Relaxed structures from a DFT study of Cl on C's site next to interstitial F in SiC (P63mc)

They can include metastable forms and reference structures, such as a clean host or a free molecule. Learned potentials proposed many of the starting structures, and made any amorphous part.

A periodic cell (C199ClFSi200, charge +2), relaxed in r2SCAN:
401
Lattice="15.3894 0 0 -7.6947 13.3276 0 0 0 20.1543" pbc="T T T"
Si 6.158 0 -0.002
Si 15.387 0 -0.002
Si 7.696 2.664 -0.002
Si 4.615 7.999 -0.002
Si 6.153 10.664 -0.001
Cl 0.274 5.173 1.578
C -0.005 0.011 1.891
C 6.156 0 1.889
C 9.234 0 1.889
C 1.578 2.607 1.884
C -1.539 2.688 1.891
C 4.628 2.659 1.889
C 7.695 2.666 1.889
C 10.76 2.656 1.889
C 3.148 5.327 1.884
C 6.174 5.338 1.883
C 9.197 5.34 1.883
C 12.191 5.312 1.855
C 1.519 7.986 1.891
C 4.605 7.995 1.891
C 7.683 8.003 1.887
C 10.75 8.01 1.884
C -1.582 8.11 1.855
C -3.104 10.689 1.883
C 0.002 10.678 1.889
C 3.08 10.663 1.886
C 6.151 10.665 1.889
C 9.222 10.669 1.887
C -4.614 13.308 1.883
C 4.617 13.325 1.886
Si 3.118 1.72 2.524
Si -0.001 1.772 2.546
Si 6.167 1.771 2.523
Si 9.226 1.769 2.524
Si 12.288 1.757 2.53
Si 4.686 4.437 2.524
Si 7.69 4.442 2.523
Si 10.69 4.431 2.514
Si -3.115 7.129 2.52
Si 3.082 7.111 2.546
Si 6.155 7.114 2.524
Si 9.217 7.116 2.522
Si -4.632 9.784 2.522
Si 1.544 9.804 2.53
Si 4.617 9.776 2.524
Si 7.688 9.777 2.522
Si -1.57 9.851 2.514
Si -6.161 12.437 2.524
Si -3.08 12.444 2.523
Si 3.074 12.441 2.525
Si 6.154 12.438 2.524
Si 0.003 12.45 2.524
Si 1.88 4.246 2.627
Si -1.833 4.353 2.666
Si -0.07 7.408 2.666
F -1.266 6.062 2.959
C -0.003 1.77 4.433
C 3.08 1.773 4.418
C 6.156 1.777 4.416
C 9.229 1.775 4.417
C 12.302 1.763 4.423
C 1.552 4.435 4.422
C 4.621 4.443 4.418
C 7.69 4.442 4.417
C 10.754 4.44 4.414
C -3.091 7.115 4.429
C 3.082 7.114 4.433
C 6.156 7.109 4.418
C 9.229 7.109 4.417
C -4.62 9.777 4.417
C -1.545 9.791 4.414
C 1.546 9.789 4.423
C 4.617 9.775 4.418
C 7.693 9.775 4.416
C -6.156 12.438 4.418
C -3.08 12.444 4.417
C -0.001 12.444 4.417
C 3.077 12.44 4.418
C 6.154 12.438 4.418
C -1.577 4.363 4.503
C 0.05 7.181 4.503
Si 6.155 0.001 5.045
Si 9.232 0.001 5.046
Si 4.623 2.662 5.048
Si 7.693 2.666 5.045
Si 10.762 2.662 5.048
Si 6.162 5.335 5.049
Si 9.222 5.334 5.047
Si 7.694 8 5.044
Si -3.086 10.67 5.047
Si -0.002 10.673 5.048
Si 3.085 10.671 5.049
Si 6.157 10.661 5.045
Si 9.231 10.661 5.044
Si -4.617 13.32 5.049
Si 4.612 13.317 5.049
Si 1.538 2.636 5.068
Si 13.836 2.611 5.101
Si -0.009 5.336 5.053
Si 3.102 5.347 5.068
Si 12.276 5.333 5.079
Si -1.559 8.027 5.079
Si 1.579 8.037 5.101
Si 4.629 8.004 5.051
Si 10.761 8.003 5.052
Si 7.695 13.314 5.051
C 3.077 0 6.932
C 6.155 0.001 6.93
C 9.233 0 6.931
C 1.54 2.664 6.939
C 4.617 2.666 6.931
C 7.694 2.666 6.93
C 10.771 2.665 6.932
C 0.003 5.329 6.928
C 3.08 5.331 6.939
C 6.155 5.332 6.932
C 9.231 5.332 6.932
C 12.303 5.331 6.95
C -1.544 8.004 6.95
C 4.62 7.999 6.936
C 7.694 7.998 6.931
C 10.768 7.999 6.937
C -6.157 10.662 6.931
C -3.08 10.664 6.932
C 0 10.664 6.932
C 3.08 10.664 6.934
C 6.156 10.662 6.932
C 4.616 13.325 6.934
C 7.694 13.324 6.936
C 13.848 2.646 6.966
C 1.555 8.009 6.966
Si 1.538 0.881 7.569
Si 4.617 0.887 7.563
Si 7.694 0.889 7.562
Si 10.771 0.886 7.565
Si 13.849 0.873 7.583
Si -0.002 3.548 7.573
Si 12.306 3.548 7.575
Si 3.082 3.552 7.569
Si 6.158 3.554 7.563
Si 9.231 3.555 7.564
Si -1.543 6.222 7.569
Si 1.544 6.225 7.573
Si 4.623 6.224 7.569
Si 7.694 6.222 7.565
Si 10.763 6.224 7.574
Si -3.087 8.891 7.574
Si 0.002 8.893 7.575
Si 3.09 8.894 7.583
Si 6.159 8.887 7.566
Si 9.231 8.887 7.566
Si -4.619 11.55 7.565
Si 4.618 11.55 7.567
Si 7.695 11.547 7.566
Si -1.541 11.552 7.564
Si 1.54 11.553 7.565
C 1.538 0.888 9.459
C 4.616 0.888 9.454
C 7.695 0.889 9.455
C 10.773 0.888 9.457
C 13.85 0.882 9.468
C 0 3.554 9.46
C 3.078 3.554 9.457
C 6.156 3.555 9.454
C 9.233 3.555 9.456
C 12.31 3.553 9.463
C -1.538 6.219 9.458
C 1.539 6.219 9.46
C 4.617 6.221 9.459
C 7.694 6.221 9.456
C 10.77 6.221 9.462
C -3.08 8.886 9.462
C 0 8.887 9.463
C 3.083 8.888 9.468
C 6.157 8.886 9.458
C 9.232 8.886 9.458
C 7.695 11.549 9.458
C -4.618 11.55 9.456
C -1.54 11.551 9.456
C 1.54 11.551 9.457
C 4.618 11.55 9.458
Si 6.156 0 10.078
Si 9.233 0 10.079
Si 1.54 2.665 10.08
Si 4.619 2.664 10.077
Si 7.695 2.665 10.078
Si 10.769 2.664 10.08
Si 13.849 2.663 10.082
Si 0 5.331 10.081
Si 3.079 5.331 10.08
Si 6.157 5.331 10.079
Si 9.231 5.331 10.081
Si 12.309 5.331 10.081
Si -1.54 7.999 10.081
Si 1.54 7.999 10.082
Si 4.621 7.998 10.084
Si 7.695 7.997 10.081
Si 10.769 7.998 10.083
Si -6.156 10.662 10.081
Si -3.079 10.664 10.08
Si 0 10.666 10.08
Si 3.08 10.665 10.083
Si 6.156 10.662 10.081
Si -4.616 13.326 10.079
Si 4.615 13.325 10.083
Si 7.695 13.323 10.084
C 6.156 0 11.965
C 9.233 0 11.967
C -1.54 2.665 11.969
C 1.54 2.665 11.968
C 4.619 2.664 11.963
C 7.695 2.665 11.965
C 10.77 2.665 11.966
C -3.078 5.331 11.969
C 0 5.331 11.968
C 3.079 5.33 11.968
C 6.157 5.331 11.965
C 9.232 5.331 11.967
C -4.618 7.998 11.969
C -1.539 7.997 11.969
C 1.539 7.997 11.969
C 4.619 7.997 11.969
C 7.695 7.997 11.968
C -6.156 10.662 11.968
C -3.079 10.663 11.967
C -0.001 10.664 11.966
C 3.079 10.664 11.969
C 6.156 10.662 11.969
C -7.694 13.325 11.969
C -4.616 13.326 11.965
C 4.615 13.326 11.969
Si 0 1.774 12.591
Si 3.082 1.774 12.589
Si 6.157 1.776 12.593
Si 9.232 1.776 12.595
Si 12.307 1.775 12.591
Si -1.539 4.443 12.593
Si 1.539 4.443 12.592
Si 4.621 4.44 12.589
Si 7.695 4.441 12.594
Si 10.77 4.441 12.592
Si -3.08 7.11 12.593
Si 0 7.108 12.593
Si 3.081 7.11 12.591
Si 6.157 7.108 12.596
Si 9.232 7.108 12.596
Si -4.618 9.775 12.596
Si -1.539 9.777 12.592
Si 1.539 9.779 12.591
Si 4.617 9.775 12.597
Si 7.694 9.774 12.597
Si -6.155 12.438 12.596
Si -3.077 12.44 12.594
Si 0 12.441 12.595
Si 3.076 12.44 12.597
Si 6.155 12.438 12.597
C 0 1.774 14.485
C 3.085 1.773 14.482
C 6.158 1.776 14.489
C 9.232 1.776 14.49
C 12.305 1.774 14.484
C -1.538 4.443 14.496
C 1.539 4.443 14.494
C 4.623 4.438 14.482
C 7.695 4.441 14.49
C 10.769 4.441 14.487
C -3.08 7.109 14.489
C 0 7.107 14.496
C 3.08 7.109 14.485
C 6.156 7.108 14.492
C 9.232 7.108 14.491
C -4.618 9.775 14.491
C -1.539 9.777 14.487
C 1.539 9.78 14.484
C 4.617 9.775 14.492
C 7.694 9.774 14.492
C -6.155 12.439 14.492
C -3.076 12.439 14.49
C 0 12.441 14.49
C 3.076 12.44 14.493
C 6.155 12.439 14.492
Si 6.157 0 15.111
Si 9.233 0.001 15.112
Si 1.548 2.655 15.089
Si 4.622 2.663 15.105
Si 7.695 2.665 15.111
Si 10.768 2.663 15.106
Si 13.843 2.656 15.09
Si 0 5.331 15.104
Si 3.091 5.329 15.089
Si 6.159 5.33 15.107
Si 9.231 5.331 15.108
Si 12.303 5.331 15.097
Si -1.543 8.004 15.097
Si 1.544 8.008 15.09
Si 4.619 7.999 15.108
Si 7.694 7.998 15.112
Si 10.768 7.999 15.108
Si -6.157 10.662 15.112
Si -3.079 10.664 15.108
Si 0 10.667 15.106
Si 3.079 10.665 15.11
Si 6.156 10.662 15.113
Si -4.614 13.325 15.107
Si 4.615 13.326 15.11
Si 7.694 13.325 15.108
C 6.157 0 17.003
C 9.232 0.001 17.003
C 15.388 -0.001 17.002
C 1.556 2.649 16.975
C 4.621 2.663 16.998
C 7.695 2.665 17.003
C 10.769 2.664 16.998
C 13.836 2.651 16.975
C 0.004 5.329 17.049
C 3.1 5.325 16.975
C 6.16 5.329 16.999
C 9.23 5.33 17
C 12.297 5.328 16.989
C -1.544 8.011 16.989
C 1.544 8.017 16.975
C 4.617 7.998 17.002
C 7.692 7.998 17.002
C 10.768 7.999 16.999
C -3.079 10.666 17
C 0 10.666 16.998
C 3.078 10.666 17.003
C 6.154 10.663 17.004
C 9.231 10.663 17.002
C -4.613 13.325 16.999
C 4.614 13.326 17.003
Si 1.544 0.874 17.621
Si 4.62 0.886 17.629
Si 7.695 0.889 17.632
Si 10.77 0.887 17.63
Si 13.846 0.878 17.626
Si 0.001 3.481 17.554
Si 3.087 3.549 17.612
Si 12.304 3.548 17.615
Si 6.16 3.553 17.629
Si 9.231 3.554 17.63
Si -1.589 6.248 17.58
Si 4.632 6.223 17.621
Si 7.695 6.222 17.627
Si 10.758 6.225 17.624
Si 1.603 6.255 17.554
Si -3.09 8.895 17.624
Si 0.002 8.895 17.615
Si 3.084 8.894 17.626
Si 6.156 8.888 17.632
Si 9.228 8.888 17.63
Si -4.619 11.549 17.627
Si 7.693 11.549 17.632
Si -1.54 11.553 17.63
Si 1.539 11.554 17.63
Si 4.616 11.551 17.631
C 0.005 3.495 19.444
C 1.593 6.244 19.444
C 1.542 0.88 19.523
C 4.617 0.886 19.528
C 7.694 0.889 19.53
C 10.771 0.888 19.528
C 13.848 0.892 19.531
C 12.307 3.549 19.514
C 3.084 3.551 19.518
C 6.158 3.555 19.528
C 9.233 3.556 19.529
Si 0.021 5.319 19.544
C -1.562 6.233 19.503
C 4.626 6.221 19.523
C 7.693 6.225 19.523
C 10.765 6.225 19.52
C -3.086 8.889 19.52
C 0.002 8.891 19.514
C 3.073 8.885 19.531
C 6.15 8.887 19.531
C 9.227 8.889 19.527
C -4.622 11.549 19.523
C -1.541 11.551 19.529
C 1.539 11.553 19.528
C 4.615 11.552 19.529
C 7.69 11.554 19.531
Si 1.563 2.644 20.125
Si 4.629 2.658 20.149
Si 10.763 2.659 20.149
Si 13.835 2.666 20.134
Si 3.108 5.321 20.125
Si 6.166 5.331 20.146
Si 9.224 5.334 20.147
Si 12.279 5.313 20.135
Si -1.539 8.034 20.135
Si 1.531 8.01 20.134
Si 10.762 8.003 20.149
Si -3.085 10.669 20.147
Si 0.001 10.673 20.149
Si 3.077 10.667 20.149
Si -4.612 13.319 20.146
Si 4.612 13.326 20.149
Si 9.232 0.001 20.152
Si 7.69 8.001 20.151
Si 9.228 10.664 20.151

A periodic cell (C199ClFSi200, charge +1, net moment 1 μB), relaxed in r2SCAN:
401
Lattice="15.3894 0 0 -7.6947 13.3276 0 0 0 20.1543" pbc="T T T"
Si 9.234 0.001 0.001
Si 12.312 0 0
Si 7.696 2.667 0
Si 10.772 2.667 0
Si 9.233 5.333 0
Si 7.695 7.997 0
Si -6.156 10.661 -0.002
Si 3.079 10.663 0
Si 6.157 10.661 0
C 6.158 0.001 1.885
C 9.236 0.002 1.889
C 12.314 0.002 1.889
C -1.539 2.666 1.874
C 1.544 2.663 1.876
C 4.626 2.668 1.874
C 7.699 2.667 1.888
C 10.775 2.668 1.889
C -3.081 5.335 1.879
C 0 5.338 1.875
C 3.083 5.335 1.877
C 6.159 5.333 1.886
C 9.234 5.334 1.888
C -4.617 7.998 1.887
C -1.543 8.003 1.875
C 1.546 8.005 1.873
C 4.62 7.999 1.886
C 7.696 7.998 1.889
C -6.155 10.662 1.888
C -3.078 10.663 1.885
C 0.001 10.665 1.885
C 3.081 10.666 1.888
C 6.158 10.662 1.889
C -7.693 13.324 1.88
C -4.614 13.322 1.876
Si -0.001 1.773 2.492
Si 3.094 1.771 2.487
Si 6.161 1.778 2.512
Si 9.237 1.779 2.517
Si 12.314 1.779 2.511
Si -1.543 4.444 2.492
Si 1.545 4.447 2.493
Si 4.621 4.443 2.508
Si 7.696 4.444 2.517
Si 10.772 4.445 2.514
Si -3.077 7.111 2.512
Si 0.002 7.127 2.486
Si 3.08 7.112 2.509
Si 6.157 7.109 2.517
Si 9.235 7.11 2.518
Si -4.615 9.775 2.516
Si -1.538 9.778 2.511
Si 1.542 9.779 2.512
Si 4.618 9.775 2.517
Si 7.696 9.774 2.518
Si -6.153 12.439 2.512
Si -3.074 12.438 2.511
Si 0.002 12.442 2.515
Si 3.08 12.442 2.517
Si 6.157 12.438 2.515
C -0.001 1.77 4.383
C 3.11 1.762 4.368
C 6.166 1.777 4.408
C 9.24 1.78 4.414
C 12.316 1.78 4.414
C -1.546 4.446 4.382
C 1.54 4.444 4.384
C 4.622 4.441 4.403
C 7.697 4.444 4.413
C 10.772 4.444 4.411
C -3.075 7.111 4.411
C 0.003 7.147 4.365
C 3.079 7.113 4.404
C 6.157 7.109 4.414
C 9.235 7.11 4.415
C -4.615 9.775 4.414
C -1.538 9.783 4.406
C 1.544 9.785 4.406
C 4.619 9.776 4.413
C 7.696 9.775 4.415
C -6.153 12.441 4.412
C -3.071 12.438 4.408
C 0.005 12.444 4.41
C 3.083 12.445 4.414
C 6.157 12.439 4.414
Si 1.571 2.635 4.938
Si -0.013 5.379 4.936
Si 6.162 0.002 5.031
Si 9.237 0.003 5.034
Si 12.315 0.001 5.034
Si -1.533 2.67 5
Si 4.63 2.664 5.022
Si 7.701 2.667 5.033
Si 10.775 2.669 5.034
Si 3.085 5.335 5.02
Si 6.158 5.331 5.033
Si 9.233 5.333 5.035
Si 12.308 5.332 5.025
Si -4.615 7.998 5.035
Si -1.537 8.011 5.023
Si 1.544 8.011 5.023
Si 4.617 7.999 5.034
Si 7.695 7.997 5.036
Si -6.154 10.661 5.034
Si -3.074 10.664 5.032
Si 0.003 10.669 5.03
Si 3.081 10.668 5.033
Si 6.157 10.661 5.035
Si -7.695 13.325 5.027
Si -4.605 13.324 5.022
C 1.587 2.582 6.79
C -0.05 5.424 6.783
C 6.162 0 6.923
C 9.237 0.004 6.926
C 12.318 0.01 6.929
C -1.499 2.688 6.933
C 4.632 2.66 6.916
C 7.704 2.665 6.924
C 10.785 2.666 6.929
C 3.096 5.34 6.904
C 6.161 5.33 6.925
C 9.234 5.331 6.927
C 12.303 5.33 6.925
C -4.615 7.998 6.927
C -1.54 8.016 6.917
C 1.543 8.016 6.914
C 4.618 8.002 6.926
C 7.696 7.997 6.927
C -6.154 10.662 6.927
C -3.075 10.665 6.923
C 0.002 10.672 6.919
C 3.081 10.672 6.923
C 6.156 10.662 6.928
C -4.603 13.318 6.919
C 7.691 13.321 6.932
Si 0.106 3.624 7.208
Si 1.549 0.868 7.512
Si 4.628 0.888 7.55
Si 3.086 3.542 7.529
Si -1.555 6.239 7.514
Si 1.536 6.236 7.532
Si 4.622 6.223 7.546
Si 0.005 8.899 7.549
Si -4.611 11.544 7.55
Si 7.698 0.889 7.555
Si 10.772 0.888 7.556
Si 13.856 0.892 7.554
Si 6.164 3.553 7.55
Si 9.236 3.556 7.554
Si 12.32 3.558 7.553
Si 7.695 6.22 7.555
Si 10.767 6.222 7.556
Si -3.078 8.893 7.555
Si 3.08 8.895 7.555
Si 6.156 8.884 7.556
Si 9.234 8.883 7.556
Si 7.694 11.542 7.556
Si -1.536 11.553 7.553
Si 1.54 11.555 7.555
Si 4.618 11.551 7.554
F 1.264 4.302 8.318
C 1.546 0.864 9.438
C -1.574 6.236 9.422
C 4.625 6.221 9.448
C -0.001 8.913 9.446
C -4.616 11.539 9.449
C 13.809 0.828 9.467
C 4.626 0.88 9.454
C 7.692 0.888 9.454
C 10.76 0.88 9.459
C 3.15 3.526 9.476
C 12.259 3.539 9.468
C 6.171 3.556 9.452
C 9.215 3.556 9.453
C 7.697 6.22 9.453
C 10.772 6.215 9.454
C 1.595 6.318 9.459
C -3.083 8.895 9.452
C 3.091 8.909 9.454
C 6.159 8.883 9.453
C 9.234 8.882 9.452
C 4.609 11.529 9.452
C 7.694 11.546 9.454
C -1.541 11.553 9.452
C 1.537 11.553 9.454
Cl -0.197 3.429 9.688
Si 4.678 2.646 10.1
Si 7.691 2.662 10.081
Si 10.708 2.653 10.09
Si 3.095 5.347 10.085
Si 6.16 5.334 10.077
Si 9.229 5.334 10.08
Si 12.301 5.334 10.088
Si -4.616 7.998 10.077
Si -1.537 8.027 10.086
Si 4.617 8.001 10.076
Si 7.695 7.995 10.077
Si 1.548 8.063 10.106
Si -3.076 10.661 10.078
Si -0.004 10.674 10.079
Si 3.073 10.662 10.081
Si 6.153 10.652 10.079
Si 9.234 10.653 10.078
Si -4.588 13.292 10.078
Si -1.533 13.32 10.08
Si 1.525 13.32 10.083
Si 4.571 13.268 10.089
Si 7.687 13.305 10.091
Si 1.829 2.492 10.209
Si 13.48 2.436 10.264
Si 0.01 5.897 10.281
C 1.551 2.645 12.008
C 4.629 2.657 11.986
C 7.69 2.663 11.97
C 10.753 2.657 11.981
C -0.007 5.327 12.028
C 3.077 5.332 11.97
C 6.154 5.329 11.966
C 9.23 5.328 11.968
C 12.308 5.328 11.97
C -1.557 8.009 11.979
C 1.55 8.02 11.993
C 4.617 7.995 11.966
C 7.693 7.994 11.966
C 10.768 7.994 11.966
C -3.082 10.663 11.967
C -0.004 10.663 11.971
C 3.073 10.663 11.971
C 6.152 10.658 11.968
C 9.232 10.659 11.966
C -4.615 13.321 11.969
C -1.54 13.325 11.971
C 1.531 13.324 11.974
C 4.599 13.313 11.981
C 7.689 13.319 11.972
C 13.787 2.623 12.056
Si -0.014 1.75 12.625
Si 3.11 1.754 12.64
Si 6.163 1.77 12.614
Si 9.216 1.77 12.611
Si -1.56 4.44 12.623
Si 1.547 4.448 12.614
Si 4.622 4.442 12.605
Si 7.691 4.441 12.601
Si 10.761 4.44 12.606
Si -3.085 7.115 12.606
Si -0.003 7.144 12.613
Si 3.08 7.118 12.607
Si 6.154 7.107 12.597
Si 9.23 7.107 12.598
Si -4.617 9.77 12.599
Si -1.546 9.78 12.606
Si 1.538 9.784 12.616
Si 4.611 9.77 12.601
Si 7.692 9.769 12.599
Si -6.155 12.428 12.604
Si -3.074 12.432 12.604
Si -0.006 12.435 12.605
Si 3.062 12.427 12.612
Si 6.144 12.426 12.608
Si 12.252 1.741 12.672
C -0.004 1.774 14.504
C 3.081 1.771 14.514
C 6.156 1.774 14.503
C 9.226 1.774 14.502
C 12.29 1.764 14.537
C -1.545 4.439 14.504
C 1.539 4.44 14.498
C 4.616 4.441 14.496
C 7.692 4.44 14.495
C 10.769 4.438 14.498
C -3.081 7.106 14.497
C -0.003 7.118 14.507
C 3.076 7.107 14.499
C 6.154 7.107 14.492
C 9.231 7.106 14.492
C -4.619 9.772 14.492
C -1.541 9.776 14.498
C 1.536 9.779 14.505
C 4.613 9.772 14.495
C 7.692 9.772 14.493
C -6.158 12.437 14.495
C -3.08 12.438 14.496
C -0.004 12.438 14.498
C 3.071 12.435 14.503
C 6.15 12.437 14.499
Si 1.538 2.665 15.127
Si 4.622 2.666 15.128
Si 7.691 2.665 15.125
Si 10.756 2.665 15.138
Si 13.841 2.662 15.131
Si -0.002 5.337 15.12
Si 3.079 5.332 15.122
Si 6.155 5.332 15.119
Si 9.229 5.331 15.12
Si 12.305 5.331 15.125
Si -1.543 8 15.124
Si 1.538 8.001 15.125
Si 4.616 7.996 15.119
Si 7.693 7.995 15.117
Si 10.769 7.995 15.118
Si -3.08 10.66 15.12
Si -0.003 10.664 15.125
Si 3.075 10.66 15.126
Si 6.153 10.657 15.12
Si 9.232 10.657 15.118
Si -4.617 13.319 15.127
Si -1.54 13.325 15.124
Si 1.533 13.325 15.126
Si 4.607 13.314 15.139
Si 7.691 13.32 15.125
C 6.155 -0.001 17.009
C 9.231 -0.001 17.011
C 1.538 2.664 17.007
C 4.617 2.666 17.01
C 7.694 2.666 17.01
C 10.766 2.666 17.017
C 13.847 2.664 17.011
C -0.001 5.331 17.005
C 3.078 5.331 17.006
C 6.155 5.331 17.005
C 9.231 5.331 17.006
C 12.308 5.331 17.008
C -1.543 7.998 17.008
C 1.54 7.998 17.009
C 4.617 7.996 17.005
C 7.693 7.996 17.004
C 10.77 7.996 17.004
C -3.08 10.662 17.006
C -0.002 10.663 17.01
C 3.078 10.662 17.011
C 6.154 10.66 17.007
C 9.232 10.66 17.004
C -4.618 13.325 17.009
C 4.614 13.322 17.018
C 7.693 13.325 17.007
Si 1.538 0.886 17.636
Si 4.617 0.887 17.637
Si 7.693 0.888 17.64
Si 10.769 0.887 17.643
Si 13.848 0.885 17.639
Si -0.001 3.555 17.635
Si 3.078 3.555 17.636
Si 6.157 3.556 17.638
Si 9.23 3.556 17.643
Si 12.307 3.555 17.639
Si -1.541 6.221 17.634
Si 1.539 6.221 17.634
Si 4.618 6.221 17.635
Si 7.694 6.22 17.636
Si 10.769 6.221 17.636
Si -3.082 8.886 17.636
Si -0.001 8.886 17.637
Si 3.079 8.885 17.638
Si 6.156 8.884 17.637
Si 9.232 8.884 17.636
Si -4.619 11.547 17.636
Si -1.541 11.55 17.639
Si 1.538 11.55 17.64
Si 4.616 11.546 17.644
Si 7.694 11.547 17.636
C 1.539 0.887 19.527
C 4.617 0.888 19.528
C 7.695 0.89 19.533
C 10.773 0.889 19.535
C 13.851 0.887 19.53
C 0 3.555 19.526
C 3.079 3.555 19.526
C 6.159 3.556 19.529
C 9.233 3.556 19.535
C 12.31 3.555 19.53
C -1.541 6.221 19.526
C 1.54 6.221 19.526
C 4.619 6.221 19.528
C 7.695 6.221 19.53
C 10.77 6.222 19.529
C -3.081 8.887 19.527
C 0 8.887 19.528
C 3.082 8.887 19.529
C 6.157 8.885 19.531
C 9.233 8.885 19.53
C -4.618 11.548 19.528
C 7.695 11.548 19.529
C -1.54 11.551 19.531
C 1.54 11.552 19.533
C 4.619 11.55 19.535
Si -1.54 2.665 20.144
Si 1.54 2.665 20.144
Si 4.621 2.667 20.145
Si -3.08 5.334 20.147
Si 0 5.334 20.143
Si 3.081 5.333 20.146
Si -1.542 8 20.145
Si 1.542 8 20.144
Si -7.694 13.324 20.148
Si -4.616 13.324 20.146
Si 6.156 0 20.152
Si 6.157 5.333 20.152
Si -4.618 7.998 20.152
Si 4.619 7.998 20.152
Si -3.079 10.662 20.151
Si 0 10.663 20.152
